Relaxed crystal structures

BaBi2O6 (P-31m), relaxed in HSE06:
{"group": "P-31m", "cell": {"a": 5.577, "c": 5.789}, "sites": [["Ba", "1a", 0, 0, 0], ["Bi", "2d", "1/3", "2/3", 0.5], ["O", "6k", 0.3807, 0, 0.2982]]}

KBiO3 (R-3), relaxed in HSE06:
{"group": "R-3", "cell": {"a": 5.665, "c": 18.409}, "sites": [["K", "6c", 0, 0, 0.3607], ["Bi", "6c", 0, 0, 0.1624], ["O", "18f", 0.3255, 0.0612, 0.2317]]}

RbBiO3 (R-3), relaxed in HSE06:
{"group": "R-3", "cell": {"a": 5.704, "c": 19.49}, "sites": [["Rb", "6c", 0, 0, 0.362], ["Bi", "6c", 0, 0, 0.1638], ["O", "18f", 0.3278, 0.0693, 0.2285]]}

NaBiO3 (R-3), relaxed in HSE06:
{"group": "R-3", "cell": {"a": 5.561, "c": 16.102}, "sites": [["Na", "6c", 0, 0, 0.3621], ["Bi", "6c", 0, 0, 0.1578], ["O", "18f", 0.3184, 0.0392, 0.2394]]}

KBiO3 (P-31c), relaxed in HSE06:
{"group": "P-31c", "cell": {"a": 5.661, "c": 12.352}, "sites": [["K", "4f", "1/3", "2/3", 0.9571], ["Bi", "2a", 0, 0, 0.25], ["Bi", "2c", "1/3", "2/3", 0.25], ["O", "12i", 0.2684, 0.3348, 0.1528]]}

NaBiO3 (P-31c), relaxed in HSE06:
{"group": "P-31c", "cell": {"a": 5.565, "c": 10.945}, "sites": [["Na", "4f", "1/3", "2/3", 0.9492], ["Bi", "2a", 0, 0, 0.25], ["Bi", "2c", "1/3", "2/3", 0.25], ["O", "12i", 0.2873, 0.3359, 0.1424]]}

KBiO3 (P6322), relaxed in HSE06:
{"group": "P6_322", "cell": {"a": 5.658, "c": 12.377}, "sites": [["K", "4f", "1/3", "2/3", 0.9572], ["Bi", "2b", 0, 0, 0.25], ["Bi", "2c", "1/3", "2/3", 0.25], ["O", "12i", 0.2684, 0.3348, 0.153]]}

KBiO3 (Pn-3), relaxed in HSE06:
{"group": "Pn-3", "origin": 2, "cell": {"a": 10.013}, "sites": [["K", "4b", 0, 0, 0], ["K", "8e", 0.4053, 0.4053, 0.4053], ["Bi", "12g", 0.4094, 0.75, 0.25], ["O", "12f", 0.6119, 0.25, 0.25], ["O", "24h", 0.5887, 0.2527, 0.5381]]}

KBiO3 (R-3), relaxed in HSEsol:
{"group": "R-3", "cell": {"a": 5.619, "c": 18.134}, "sites": [["K", "6c", 0, 0, 0.36], ["Bi", "6c", 0, 0, 0.1622], ["O", "18f", 0.3251, 0.0601, 0.2323]]}

RaBi2O6 (P-31m), relaxed in HSE06:
{"group": "P-31m", "cell": {"a": 5.594, "c": 5.97}, "sites": [["Ra", "1a", 0, 0, 0], ["Bi", "2d", "1/3", "2/3", 0.5], ["O", "6k", 0.3849, 0, 0.303]]}

KBiO3 (R-3c), relaxed in HSE06:
{"group": "R-3c", "cell": {"a": 5.663, "c": 36.9}, "sites": [["K", "12c", 0, 0, 0.0696], ["Bi", "12c", 0, 0, 0.1688], ["O", "36f", 0.0078, 0.6055, 0.0324]]}

NaBiO3 (R-3c), relaxed in HSE06:
{"group": "R-3c", "cell": {"a": 5.552, "c": 32.883}, "sites": [["Na", "12c", 0, 0, 0.0688], ["Bi", "12c", 0, 0, 0.1707], ["O", "36f", 0.0142, 0.6266, 0.0358]]}

KBiO3 (P-3c1), relaxed in HSE06:
{"group": "P-3c1", "cell": {"a": 5.661, "c": 24.728}, "sites": [["K", "4d", "1/3", "2/3", 0.9786], ["K", "4d", "1/3", "2/3", 0.2715], ["Bi", "4c", 0, 0, 0.1249], ["Bi", "4d", "1/3", "2/3", 0.1249], ["O", "12g", 0.2684, 0.3348, 0.0763], ["O", "12g", 0.6652, 0.7317, 0.1734]]}

BaBi2O6 (P63/mcm), relaxed in HSE06:
{"group": "P6_3/mcm", "cell": {"a": 5.569, "c": 11.607}, "sites": [["Ba", "2a", 0, 0, 0.25], ["Bi", "4d", "1/3", "2/3", 0], ["O", "12k", 0.3802, 0, 0.1007]]}

BaBi2O6 (Pnma), relaxed in HSE06:
{"group": "Pnma", "cell": {"a": 11.382, "b": 7.999, "c": 6.098}, "sites": [["Ba", "4c", 0.0318, 0.25, 0.5361], ["Bi", "8d", 0.1431, 0.9988, 0.0424], ["O", "8d", 0.9789, 0.0326, 0.2125], ["O", "8d", 0.208, 0.0494, 0.3592], ["O", "4c", 0.1483, 0.25, 0.9516], ["O", "4c", 0.1347, 0.75, 0.1397]]}
